Relaxed structures from a DFT study of Sb on N's site in GaN (P63mc)

They can include metastable forms and reference structures, such as a clean host or a free molecule. Learned potentials proposed many of the starting structures, and made any amorphous part.

A periodic cell (Ga78N77Sb), relaxed in HSE06:
156
Lattice="11.1438 -2.7574 5.1846 -1.592 -8.2721 10.3692 6.3679 -5.5148 -10.3692" pbc="T T T"
N 7.956 -6.435 -8.409
Ga 6.349 -7.357 -7.806
N 6.351 -7.352 -5.864
N 9.579 -7.37 -5.855
N 4.749 -4.613 -5.863
N 12.73 -7.34 -5.789
Ga 7.965 -6.484 -5.289
Ga 6.38 -9.169 -5.186
Ga 9.553 -9.192 -5.172
Ga 4.777 -6.434 -5.192
Ga 11.135 -6.427 -5.174
N 7.961 -6.513 -3.366
N 6.297 -3.64 -3.366
N 15.903 -9.202 -3.253
N 6.369 -9.194 -3.235
N 9.556 -9.201 -3.225
N 12.734 -9.19 -3.233
N 4.785 -6.428 -3.231
N 11.128 -6.426 -3.218
N 3.172 -3.675 -3.238
Ga 7.961 -4.595 -3.076
Ga 4.778 -10.104 -2.593
Ga 7.96 -10.11 -2.592
Ga 11.151 -10.119 -2.596
Ga 14.32 -10.116 -2.594
Ga 6.379 -7.353 -2.601
Ga 9.538 -7.359 -2.593
Ga 12.722 -7.352 -2.588
Ga 15.896 -7.369 -2.619
Ga 4.774 -4.584 -2.602
Sb 7.964 -4.595 -0.693
N 6.355 -12.87 -0.632
N 4.74 -10.152 -0.643
N 11.183 -10.153 -0.647
N 7.954 -10.12 -0.636
N 14.331 -10.111 -0.639
N 6.307 -7.463 -0.643
N 9.605 -7.47 -0.636
N 3.182 -7.352 -0.638
N 12.731 -7.356 -0.635
N 4.644 -4.587 -0.641
N 11.282 -4.585 -0.634
N 3.163 -1.831 -0.633
Ga 4.758 -11.969 0.01
Ga 11.164 -11.974 -0.007
Ga 7.942 -11.943 0.001
Ga 14.33 -11.945 -0.001
Ga 6.322 -9.268 -0.006
Ga 9.598 -9.279 -0.002
Ga 12.743 -9.194 -0.002
Ga 4.778 -6.43 0.005
Ga 11.136 -6.432 0.005
Ga 14.323 -6.438 -0.007
Ga 3.085 -3.676 0
Ga 1.579 -0.914 0.009
Ga 7.957 -6.817 0.144
Ga 6.035 -3.492 0.145
N 9.545 -14.697 1.945
N 11.154 -11.956 1.944
N 3.182 -9.187 1.942
N 6.36 -9.203 1.943
N 4.765 -11.956 1.961
N 7.957 -11.946 1.955
N 14.331 -11.945 1.954
N 9.569 -9.21 1.951
N 12.74 -9.196 1.952
N 1.593 -6.431 1.954
N 4.777 -6.434 1.964
N 11.134 -6.433 1.961
N 3.162 -3.683 1.952
N 7.955 -6.516 2.057
N 6.297 -3.641 2.059
N 9.616 -3.643 2.062
Ga 7.954 -4.601 2.544
Ga 6.365 -12.867 2.582
Ga 9.56 -12.865 2.572
Ga 12.742 -12.868 2.59
Ga 4.768 -10.107 2.572
Ga 7.961 -10.099 2.571
Ga 11.157 -10.124 2.594
Ga 14.336 -10.106 2.593
Ga 3.18 -7.353 2.591
Ga 6.336 -7.382 2.642
Ga 9.576 -7.383 2.637
Ga 12.73 -7.358 2.583
Ga 1.578 -4.597 2.601
Ga 4.735 -4.61 2.642
Ga 11.181 -4.609 2.639
Ga 3.19 -1.845 2.573
Ga 6.357 -1.803 2.641
N 6.372 -12.863 4.544
N 9.579 -12.878 4.512
N 12.735 -12.868 4.542
N 1.653 -10.116 4.541
N 4.79 -10.086 4.512
N 7.969 -10.081 4.512
N 11.144 -10.118 4.546
N 12.679 -7.366 4.535
N 3.189 -7.349 4.546
N 7.946 -4.605 4.52
N 14.309 -15.624 4.578
N 6.351 -7.368 4.581
N 9.545 -7.362 4.575
N 1.596 -4.586 4.551
N 4.765 -4.609 4.581
N 11.144 -4.606 4.578
Ga 4.724 -11.925 5.08
Ga 8.012 -11.918 5.084
Ga 12.725 -14.695 5.202
Ga 11.151 -11.951 5.185
Ga 14.32 -11.946 5.177
Ga 3.214 -9.183 5.187
Ga 6.377 -9.206 5.196
Ga 9.559 -9.196 5.195
Ga 12.732 -9.197 5.183
Ga 1.609 -6.421 5.189
Ga 4.771 -6.443 5.209
Ga 7.947 -6.436 5.179
Ga 11.12 -6.443 5.201
Ga 6.367 -3.678 5.178
Ga 9.53 -3.689 5.164
N 8.033 -11.911 7.006
N 12.721 -14.7 7.145
N 11.156 -11.946 7.136
N 3.187 -9.184 7.138
N 9.561 -9.189 7.144
N 1.593 -6.431 7.14
N 7.953 -6.438 7.137
N 11.138 -6.439 7.142
N 6.374 -9.214 7.151
N 4.779 -6.447 7.154
Ga 9.555 -12.854 7.776
Ga 12.743 -12.865 7.776
Ga 1.603 -10.112 7.78
Ga 4.77 -10.123 7.774
Ga 7.977 -10.123 7.779
Ga 11.15 -10.11 7.779
Ga 6.372 -7.37 7.783
Ga 9.547 -7.35 7.776
Ga 0.004 -7.35 7.782
Ga 3.181 -7.349 7.779
N 11.171 -10.097 9.737
N 4.707 -10.01 9.732
N 8.042 -10.011 9.738
N 6.384 -7.372 9.735
N 3.165 -7.311 9.729
N 9.573 -7.307 9.726
Ga 11.246 -11.939 10.377
Ga 6.375 -9.21 10.378
Ga 3.133 -9.123 10.366
Ga 9.611 -9.115 10.375
Ga 8.298 -11.763 10.519
N 11.161 -11.945 12.332
N 6.368 -9.199 12.336
N 9.562 -9.182 12.33
Ga 7.968 -10.077 13.009

A periodic cell (Ga78N77Sb, charge +1, net moment 1 μB), relaxed in HSE06:
156
Lattice="11.1438 -2.7574 5.1846 -1.592 -8.2721 10.3692 6.3679 -5.5148 -10.3692" pbc="T T T"
N 7.957 -6.435 -8.408
Ga 6.35 -7.357 -7.804
N 6.349 -7.357 -5.862
N 9.58 -7.373 -5.855
N 4.751 -4.61 -5.86
N 12.732 -7.339 -5.784
Ga 7.965 -6.492 -5.294
Ga 6.378 -9.174 -5.189
Ga 9.552 -9.196 -5.173
Ga 4.779 -6.433 -5.193
Ga 11.135 -6.428 -5.175
N 7.964 -6.512 -3.364
N 6.305 -3.637 -3.361
N 6.368 -9.195 -3.235
N 9.555 -9.204 -3.226
N 12.735 -9.189 -3.231
N 15.905 -9.2 -3.249
N 4.789 -6.426 -3.231
N 11.129 -6.428 -3.218
N 3.177 -3.674 -3.235
Ga 7.969 -4.594 -3.126
Ga 4.776 -10.103 -2.594
Ga 7.959 -10.112 -2.594
Ga 11.152 -10.12 -2.597
Ga 14.321 -10.114 -2.592
Ga 6.38 -7.355 -2.611
Ga 9.543 -7.366 -2.599
Ga 12.726 -7.353 -2.589
Ga 15.899 -7.367 -2.618
Ga 4.779 -4.583 -2.613
Sb 7.956 -4.6 -0.719
N 6.355 -12.869 -0.635
N 11.187 -10.152 -0.648
N 4.749 -10.139 -0.645
N 7.954 -10.115 -0.638
N 14.333 -10.108 -0.639
N 9.615 -7.477 -0.638
N 6.339 -7.424 -0.643
N 12.733 -7.353 -0.635
N 3.194 -7.344 -0.638
N 4.715 -4.578 -0.64
N 11.215 -4.592 -0.638
N 3.166 -1.83 -0.636
Ga 4.763 -11.962 0.012
Ga 11.164 -11.969 -0.007
Ga 7.938 -11.939 0.001
Ga 14.329 -11.939 0
Ga 6.331 -9.254 -0.008
Ga 9.603 -9.288 -0.002
Ga 12.746 -9.195 -0.002
Ga 11.141 -6.452 0.012
Ga 4.785 -6.429 0.014
Ga 14.325 -6.44 -0.006
Ga 3.11 -3.673 -0.002
Ga 1.579 -0.913 0.011
Ga 7.997 -6.835 0.168
Ga 6.044 -3.429 0.179
N 9.546 -14.697 1.944
N 11.154 -11.954 1.944
N 3.182 -9.185 1.943
N 6.361 -9.196 1.94
N 3.171 -3.684 1.948
N 4.767 -11.953 1.961
N 7.956 -11.945 1.956
N 14.332 -11.943 1.954
N 9.57 -9.208 1.951
N 12.743 -9.195 1.953
N 1.593 -6.432 1.954
N 4.78 -6.432 1.966
N 11.137 -6.437 1.964
N 7.961 -6.513 2.063
N 9.598 -3.651 2.053
N 6.304 -3.637 2.066
Ga 6.365 -12.867 2.583
Ga 9.561 -12.863 2.571
Ga 12.742 -12.86 2.593
Ga 4.769 -10.104 2.57
Ga 7.961 -10.097 2.57
Ga 11.158 -10.123 2.595
Ga 14.339 -10.104 2.593
Ga 3.18 -7.353 2.591
Ga 6.336 -7.382 2.646
Ga 9.583 -7.389 2.648
Ga 12.737 -7.362 2.585
Ga 1.582 -4.597 2.599
Ga 4.735 -4.611 2.647
Ga 7.942 -4.61 2.568
Ga 11.181 -4.622 2.648
Ga 3.191 -1.845 2.573
Ga 6.357 -1.792 2.654
N 9.581 -12.878 4.513
N 12.74 -12.864 4.544
N 1.631 -10.117 4.54
N 4.782 -10.083 4.511
N 7.968 -10.077 4.513
N 11.149 -10.115 4.548
N 12.705 -7.363 4.537
N 3.184 -7.348 4.545
N 1.593 -4.59 4.548
N 7.949 -4.603 4.527
N 14.312 -15.623 4.579
N 6.372 -12.864 4.553
N 6.354 -7.364 4.581
N 9.555 -7.361 4.58
N 4.767 -4.609 4.581
N 11.143 -4.605 4.577
Ga 4.722 -11.92 5.076
Ga 8.016 -11.915 5.072
Ga 12.727 -14.691 5.206
Ga 11.154 -11.95 5.183
Ga 14.324 -11.942 5.177
Ga 3.203 -9.181 5.183
Ga 6.373 -9.202 5.192
Ga 9.562 -9.196 5.195
Ga 12.738 -9.197 5.185
Ga 1.604 -6.423 5.187
Ga 4.77 -6.443 5.209
Ga 7.951 -6.437 5.184
Ga 11.134 -6.444 5.204
Ga 6.366 -3.677 5.185
Ga 9.533 -3.687 5.174
N 8.033 -11.908 7.004
N 12.723 -14.7 7.146
N 11.153 -11.947 7.139
N 3.18 -9.182 7.135
N 6.372 -9.21 7.149
N 9.559 -9.189 7.145
N 1.586 -6.433 7.137
N 7.954 -6.436 7.139
N 11.142 -6.44 7.143
N 4.777 -6.447 7.153
Ga 9.554 -12.857 7.755
Ga 12.743 -12.866 7.772
Ga 1.599 -10.11 7.777
Ga 4.766 -10.112 7.767
Ga 7.972 -10.118 7.759
Ga 11.15 -10.109 7.775
Ga 0.001 -7.35 7.782
Ga 6.372 -7.364 7.78
Ga 3.178 -7.346 7.777
Ga 9.548 -7.348 7.771
N 11.155 -10.104 9.735
N 4.707 -9.991 9.728
N 8.01 -10.041 9.732
N 6.385 -7.366 9.733
N 3.163 -7.303 9.726
N 9.564 -7.316 9.724
Ga 11.234 -11.941 10.374
Ga 6.362 -9.188 10.384
Ga 3.124 -9.107 10.365
Ga 9.606 -9.113 10.373
Ga 8.353 -11.713 10.57
N 11.147 -11.949 12.326
N 6.365 -9.194 12.337
N 9.552 -9.188 12.325
Ga 7.957 -10.067 13.02

A periodic cell (Ga78N77Sb, charge +2, net moment 2 μB), relaxed in HSE06:
156
Lattice="11.1438 -2.7574 5.1846 -1.592 -8.2721 10.3692 6.3679 -5.5148 -10.3692" pbc="T T T"
N 7.957 -6.43 -8.391
Ga 6.347 -7.36 -7.803
N 6.347 -7.361 -5.855
N 4.744 -4.609 -5.852
N 9.583 -7.377 -5.849
N 12.735 -7.345 -5.799
Ga 7.965 -6.529 -5.297
Ga 6.376 -9.183 -5.187
Ga 4.772 -6.436 -5.191
Ga 11.143 -6.434 -5.177
N 7.962 -6.507 -3.326
Ga 7.952 -4.6 -3.338
N 6.305 -3.637 -3.325
N 6.367 -9.199 -3.234
N 9.555 -9.207 -3.231
N 12.736 -9.191 -3.235
N 15.906 -9.199 -3.246
N 4.785 -6.427 -3.231
N 11.133 -6.43 -3.221
N 3.173 -3.67 -3.234
Ga 4.774 -10.107 -2.59
Ga 7.959 -10.115 -2.591
Ga 11.154 -10.122 -2.598
Ga 14.321 -10.114 -2.592
Ga 6.36 -7.368 -2.605
Ga 9.561 -7.379 -2.598
Ga 12.732 -7.357 -2.591
Ga 15.896 -7.367 -2.617
Ga 4.758 -4.592 -2.611
Sb 7.963 -4.594 -0.788
N 6.356 -12.868 -0.627
N 11.188 -10.152 -0.65
N 4.747 -10.144 -0.639
N 7.954 -10.115 -0.633
N 14.333 -10.107 -0.64
N 9.622 -7.48 -0.642
N 6.328 -7.432 -0.644
N 12.732 -7.354 -0.638
N 3.19 -7.346 -0.639
N 4.711 -4.583 -0.644
N 11.217 -4.595 -0.638
N 3.165 -1.828 -0.63
Ga 4.763 -11.966 0.019
Ga 11.163 -11.966 -0.005
Ga 7.936 -11.938 0.011
Ga 14.329 -11.937 0.001
Ga 6.327 -9.264 -0.003
Ga 9.605 -9.295 0
Ga 12.745 -9.196 -0.002
Ga 11.146 -6.455 0.015
Ga 4.775 -6.437 0.014
Ga 14.315 -6.436 -0.004
Ga 3.1 -3.67 0
Ga 1.577 -0.91 0.018
Ga 7.992 -6.859 0.126
Ga 6.012 -3.409 0.141
N 9.548 -14.699 1.948
N 11.152 -11.953 1.947
N 3.182 -9.184 1.944
N 6.364 -9.195 1.945
N 3.176 -3.682 1.947
N 4.771 -11.954 1.98
N 7.952 -11.949 1.977
N 14.333 -11.945 1.954
N 9.566 -9.206 1.951
N 12.74 -9.194 1.951
N 7.961 -6.49 2.012
N 1.593 -6.431 1.952
N 4.779 -6.432 1.96
N 11.137 -6.435 1.961
N 9.588 -3.655 2.02
N 6.326 -3.647 2.012
Ga 6.364 -12.867 2.602
Ga 9.565 -12.863 2.576
Ga 12.742 -12.857 2.594
Ga 4.768 -10.098 2.572
Ga 7.962 -10.095 2.575
Ga 11.157 -10.121 2.596
Ga 14.331 -10.108 2.592
Ga 3.178 -7.351 2.591
Ga 6.339 -7.374 2.63
Ga 9.58 -7.382 2.632
Ga 12.734 -7.362 2.585
Ga 1.583 -4.598 2.597
Ga 4.742 -4.613 2.63
Ga 7.95 -4.607 2.571
Ga 11.18 -4.62 2.64
Ga 3.194 -1.847 2.574
Ga 6.365 -1.796 2.639
N 9.583 -12.878 4.526
N 12.74 -12.867 4.544
N 1.63 -10.116 4.539
N 4.78 -10.076 4.52
N 7.97 -10.076 4.525
N 11.147 -10.114 4.547
N 12.702 -7.362 4.536
N 3.184 -7.343 4.543
N 1.594 -4.589 4.546
N 7.951 -4.602 4.519
N 14.315 -15.627 4.574
N 6.37 -12.864 4.629
N 6.36 -7.359 4.566
N 9.55 -7.354 4.565
N 4.777 -4.606 4.563
N 11.142 -4.6 4.572
Ga 4.689 -11.899 5.071
Ga 8.043 -11.899 5.077
Ga 12.729 -14.695 5.2
Ga 11.163 -11.946 5.185
Ga 14.323 -11.944 5.179
Ga 3.196 -9.17 5.185
Ga 6.374 -9.191 5.191
Ga 9.568 -9.185 5.192
Ga 12.736 -9.196 5.185
Ga 1.604 -6.422 5.188
Ga 4.774 -6.44 5.2
Ga 7.953 -6.434 5.183
Ga 11.131 -6.44 5.197
Ga 3.19 -3.693 5.192
Ga 6.368 -3.678 5.184
Ga 9.534 -3.686 5.177
N 12.724 -14.701 7.142
N 8.015 -11.917 7.059
N 11.151 -11.945 7.139
N 3.176 -9.179 7.136
N 6.371 -9.203 7.147
N 9.559 -9.187 7.142
N 1.585 -6.433 7.138
N 4.777 -6.445 7.145
N 7.956 -6.434 7.135
N 11.143 -6.438 7.138
Ga 9.571 -12.868 7.762
Ga 12.744 -12.866 7.77
Ga 1.595 -10.107 7.782
Ga 4.765 -10.087 7.769
Ga 7.971 -10.094 7.767
Ga 11.151 -10.106 7.776
Ga 6.371 -7.354 7.779
Ga 0.002 -7.348 7.788
Ga 3.177 -7.339 7.777
Ga 9.549 -7.344 7.769
N 11.155 -10.103 9.735
N 4.708 -9.978 9.726
N 8.012 -10.025 9.732
N 6.385 -7.359 9.73
N 3.161 -7.297 9.73
N 9.563 -7.312 9.721
Ga 11.24 -11.936 10.377
Ga 6.366 -9.174 10.387
Ga 3.118 -9.096 10.369
Ga 9.613 -9.104 10.377
Ga 8.373 -11.694 10.548
N 11.145 -11.946 12.327
N 6.368 -9.192 12.334
N 9.553 -9.19 12.326
Ga 7.958 -10.066 13.014

A periodic cell (Ga78N77Sb, charge +3, net moment 1 μB), relaxed in HSE06:
156
Lattice="11.1438 -2.7574 5.1846 -1.592 -8.2721 10.3692 6.3679 -5.5148 -10.3692" pbc="T T T"
N 7.954 -6.448 -8.383
Ga 6.329 -7.382 -7.818
N 6.328 -7.38 -5.872
N 9.602 -7.393 -5.863
N 4.72 -4.616 -5.874
N 12.735 -7.349 -5.814
Ga 7.965 -6.63 -5.326
Ga 6.37 -9.199 -5.184
Ga 11.149 -6.452 -5.171
Ga 4.763 -6.44 -5.2
Ga 7.867 -4.638 -3.645
N 7.955 -6.52 -3.352
N 6.278 -3.627 -3.365
N 15.901 -9.2 -3.251
N 6.369 -9.195 -3.231
N 9.559 -9.208 -3.238
N 12.736 -9.192 -3.239
N 4.781 -6.426 -3.245
N 11.13 -6.427 -3.22
N 3.168 -3.668 -3.236
Ga 4.777 -10.095 -2.58
Ga 7.963 -10.11 -2.589
Ga 11.156 -10.122 -2.599
Ga 14.318 -10.118 -2.594
Ga 6.355 -7.36 -2.619
Ga 9.563 -7.381 -2.608
Ga 12.73 -7.364 -2.588
Ga 15.874 -7.368 -2.635
Ga 4.753 -4.593 -2.621
Sb 8.182 -4.463 -1.06
N 11.184 -10.147 -0.65
N 9.639 -7.466 -0.654
N 6.366 -7.371 -0.66
N 4.737 -4.575 -0.662
N 6.36 -12.862 -0.595
N 4.759 -10.114 -0.629
N 7.958 -10.107 -0.623
N 14.329 -10.112 -0.644
N 12.733 -7.36 -0.638
N 3.196 -7.337 -0.643
N 11.271 -4.599 -0.571
N 3.174 -1.83 -0.626
Ga 11.167 -11.96 -0.006
Ga 4.763 -11.941 0.017
Ga 7.944 -11.93 0.018
Ga 14.328 -11.938 0.006
Ga 9.607 -9.277 -0.005
Ga 6.345 -9.215 -0.016
Ga 12.745 -9.2 -0.001
Ga 11.164 -6.461 0.039
Ga 4.783 -6.42 -0.002
Ga 14.3 -6.435 -0.002
Ga 3.13 -3.677 -0.007
Ga 6.118 -3.456 0.044
Ga 1.586 -0.919 0.016
Ga 8.032 -6.755 0.057
N 9.557 -14.709 1.942
N 11.155 -11.946 1.949
N 3.164 -9.175 1.942
N 6.363 -9.17 1.933
N 9.567 -9.194 1.95
N 4.78 -6.428 1.944
N 3.182 -3.69 1.94
N 6.365 -3.66 1.94
N 4.757 -11.938 1.987
N 7.948 -11.949 2.034
N 14.333 -11.944 1.959
N 12.737 -9.195 1.953
N 1.58 -6.439 1.955
N 7.974 -6.449 1.95
N 11.144 -6.435 1.978
N 9.612 -3.644 2.074
Ga 6.324 -12.887 2.53
Ga 9.598 -12.887 2.549
Ga 7.957 -10.052 2.544
Ga 12.744 -12.85 2.605
Ga 4.762 -10.069 2.555
Ga 11.156 -10.114 2.601
Ga 14.33 -10.105 2.589
Ga 9.574 -7.365 2.622
Ga 12.738 -7.366 2.595
Ga 3.178 -7.34 2.587
Ga 6.353 -7.342 2.602
Ga 1.587 -4.604 2.594
Ga 4.769 -4.604 2.596
Ga 7.967 -4.593 2.567
Ga 3.206 -1.862 2.559
Ga 6.374 -1.82 2.617
Ga 11.201 -4.625 2.668
N 9.578 -12.887 4.54
N 1.647 -10.114 4.541
N 7.961 -10.076 4.534
N 4.782 -10.043 4.501
N 6.375 -7.353 4.546
N 12.715 -7.363 4.542
N 3.189 -7.327 4.54
N 1.597 -4.586 4.545
N 4.795 -4.604 4.538
N 7.958 -4.599 4.514
N 14.319 -15.611 4.592
N 12.728 -12.855 4.555
N 11.141 -10.114 4.555
N 9.544 -7.363 4.56
N 11.149 -4.606 4.592
N 6.341 -12.879 4.672
Ga 8.004 -11.921 4.743
Ga 4.596 -11.841 5.037
Ga 12.721 -14.689 5.197
Ga 11.156 -11.936 5.205
Ga 14.318 -11.93 5.179
Ga 6.369 -9.172 5.195
Ga 9.57 -9.188 5.206
Ga 12.739 -9.194 5.188
Ga 3.195 -9.145 5.184
Ga 11.135 -6.453 5.196
Ga 1.61 -6.414 5.196
Ga 4.786 -6.433 5.188
Ga 7.959 -6.428 5.184
Ga 3.207 -3.714 5.182
Ga 6.377 -3.68 5.181
Ga 9.539 -3.682 5.173
N 12.708 -14.693 7.138
N 3.179 -9.171 7.135
N 6.376 -9.205 7.147
N 11.134 -6.462 7.137
N 1.591 -6.427 7.149
N 4.781 -6.444 7.138
N 7.957 -6.44 7.134
N 11.101 -11.95 7.157
N 9.527 -9.23 7.157
N 7.772 -12.059 7.592
Ga 9.571 -12.903 7.848
Ga 12.73 -12.862 7.774
Ga 1.606 -10.108 7.788
Ga 4.764 -10.083 7.76
Ga 7.941 -10.083 7.848
Ga 11.143 -10.11 7.798
Ga 9.539 -7.362 7.775
Ga 0.013 -7.341 7.812
Ga 3.182 -7.334 7.784
Ga 6.37 -7.349 7.782
N 4.725 -9.973 9.714
N 6.385 -7.358 9.733
N 3.162 -7.298 9.745
N 9.558 -7.324 9.726
N 11.16 -10.101 9.754
N 8.016 -10.03 9.801
Ga 11.275 -11.929 10.409
Ga 6.364 -9.163 10.411
Ga 3.133 -9.113 10.361
Ga 9.625 -9.1 10.411
Ga 8.446 -11.689 10.642
N 11.158 -11.936 12.354
N 6.37 -9.184 12.352
N 9.565 -9.182 12.355
Ga 7.963 -10.05 13.036

A periodic cell (Ga78N77Sb, charge +2, net moment 2 μB), relaxed in HSE06:
156
Lattice="11.1438 -2.7574 5.1846 -1.592 -8.2721 10.3692 6.3679 -5.5148 -10.3692" pbc="T T T"
N 7.958 -6.428 -8.393
Ga 6.349 -7.358 -7.805
N 6.348 -7.359 -5.857
N 9.584 -7.375 -5.851
N 4.746 -4.607 -5.855
N 12.736 -7.343 -5.802
Ga 7.967 -6.528 -5.3
Ga 6.378 -9.181 -5.189
Ga 4.774 -6.434 -5.194
Ga 11.145 -6.432 -5.18
N 7.964 -6.505 -3.328
Ga 7.953 -4.598 -3.341
N 6.306 -3.635 -3.328
N 6.369 -9.196 -3.236
N 9.556 -9.205 -3.233
N 12.737 -9.189 -3.237
N 15.907 -9.197 -3.249
N 4.786 -6.425 -3.233
N 11.134 -6.428 -3.224
N 3.175 -3.668 -3.237
Ga 4.775 -10.105 -2.593
Ga 7.961 -10.113 -2.594
Ga 11.156 -10.12 -2.601
Ga 14.322 -10.112 -2.595
Ga 6.362 -7.366 -2.608
Ga 9.563 -7.377 -2.6
Ga 12.734 -7.355 -2.594
Ga 15.897 -7.365 -2.62
Ga 4.759 -4.59 -2.613
Sb 7.965 -4.592 -0.79
N 11.189 -10.15 -0.652
N 6.357 -12.866 -0.629
N 4.749 -10.142 -0.642
N 7.956 -10.112 -0.635
N 14.335 -10.105 -0.643
N 9.625 -7.479 -0.645
N 6.331 -7.427 -0.647
N 12.734 -7.352 -0.64
N 3.192 -7.344 -0.642
N 4.71 -4.58 -0.646
N 11.222 -4.593 -0.64
N 3.166 -1.826 -0.633
Ga 4.765 -11.963 0.017
Ga 11.165 -11.965 -0.007
Ga 7.937 -11.936 0.009
Ga 14.33 -11.935 -0.002
Ga 6.329 -9.26 -0.006
Ga 9.607 -9.293 -0.002
Ga 12.747 -9.194 -0.005
Ga 11.149 -6.453 0.012
Ga 4.776 -6.434 0.011
Ga 14.317 -6.435 -0.007
Ga 3.101 -3.668 -0.003
Ga 1.578 -0.907 0.016
Ga 7.996 -6.857 0.124
Ga 6.014 -3.409 0.137
N 9.55 -14.697 1.945
N 11.153 -11.951 1.944
N 3.183 -9.182 1.941
N 6.366 -9.192 1.942
N 9.567 -9.204 1.949
N 12.742 -9.192 1.949
N 1.594 -6.429 1.95
N 3.176 -3.68 1.944
N 4.773 -11.952 1.977
N 7.953 -11.946 1.974
N 14.334 -11.943 1.952
N 7.963 -6.488 2.009
N 4.781 -6.43 1.957
N 11.139 -6.433 1.958
N 9.59 -3.653 2.017
N 6.327 -3.645 2.009
Ga 6.366 -12.865 2.6
Ga 9.566 -12.861 2.574
Ga 12.743 -12.856 2.591
Ga 4.769 -10.096 2.569
Ga 7.964 -10.093 2.573
Ga 11.159 -10.119 2.593
Ga 14.333 -10.106 2.59
Ga 6.34 -7.372 2.628
Ga 9.582 -7.38 2.63
Ga 12.735 -7.36 2.583
Ga 3.179 -7.349 2.588
Ga 1.584 -4.596 2.594
Ga 4.744 -4.61 2.627
Ga 7.951 -4.605 2.568
Ga 11.182 -4.618 2.638
Ga 3.195 -1.845 2.571
Ga 6.366 -1.794 2.636
N 9.585 -12.876 4.523
N 12.742 -12.865 4.541
N 1.633 -10.114 4.536
N 4.782 -10.073 4.517
N 7.972 -10.074 4.522
N 11.149 -10.112 4.545
N 12.703 -7.36 4.533
N 3.186 -7.341 4.541
N 1.596 -4.587 4.544
N 7.953 -4.599 4.516
N 14.317 -15.625 4.572
N 6.371 -12.862 4.627
N 6.362 -7.357 4.564
N 9.551 -7.352 4.563
N 4.778 -4.604 4.561
N 11.143 -4.598 4.569
Ga 4.69 -11.897 5.068
Ga 8.045 -11.897 5.075
Ga 12.73 -14.693 5.197
Ga 11.164 -11.944 5.182
Ga 14.324 -11.942 5.176
Ga 3.198 -9.168 5.182
Ga 6.376 -9.189 5.188
Ga 9.57 -9.183 5.189
Ga 12.738 -9.194 5.182
Ga 1.606 -6.42 5.185
Ga 4.775 -6.438 5.198
Ga 7.954 -6.432 5.181
Ga 11.132 -6.438 5.195
Ga 3.192 -3.691 5.189
Ga 6.37 -3.676 5.181
Ga 9.536 -3.684 5.174
N 12.726 -14.699 7.14
N 8.016 -11.915 7.057
N 11.153 -11.943 7.137
N 3.177 -9.177 7.134
N 6.372 -9.201 7.144
N 9.56 -9.186 7.139
N 1.586 -6.431 7.136
N 4.779 -6.443 7.142
N 7.957 -6.432 7.132
N 11.144 -6.436 7.135
Ga 9.573 -12.866 7.76
Ga 12.746 -12.864 7.768
Ga 1.597 -10.105 7.779
Ga 4.766 -10.085 7.767
Ga 7.973 -10.093 7.765
Ga 11.152 -10.104 7.773
Ga 6.373 -7.352 7.776
Ga 0.003 -7.346 7.785
Ga 3.178 -7.337 7.775
Ga 9.55 -7.342 7.767
N 11.156 -10.101 9.733
N 4.708 -9.976 9.723
N 8.012 -10.026 9.729
N 6.386 -7.358 9.728
N 3.162 -7.295 9.727
N 9.565 -7.311 9.719
Ga 11.243 -11.934 10.375
Ga 6.367 -9.173 10.384
Ga 3.12 -9.094 10.366
Ga 9.614 -9.103 10.374
Ga 8.377 -11.694 10.546
N 11.146 -11.944 12.324
N 6.369 -9.19 12.332
N 9.554 -9.188 12.323
Ga 7.959 -10.064 13.011
